Relaxed crystal structures

Hf2TcAl (P4/mmm), relaxed in r2SCAN:
{"group": "P4/mmm", "cell": {"a": 3.333, "c": 6.462}, "sites": [["Hf", "2g", 0, 0, 0.2373], ["Tc", "1c", 0.5, 0.5, 0], ["Al", "1d", 0.5, 0.5, 0.5]]}

Hf2TcAl (Fm-3m), relaxed in r2SCAN:
{"group": "Fm-3m", "cell": {"a": 6.6}, "sites": [["Hf", "8c", 0.25, 0.25, 0.25], ["Tc", "4a", 0, 0, 0], ["Al", "4b", 0.5, 0.5, 0.5]]}
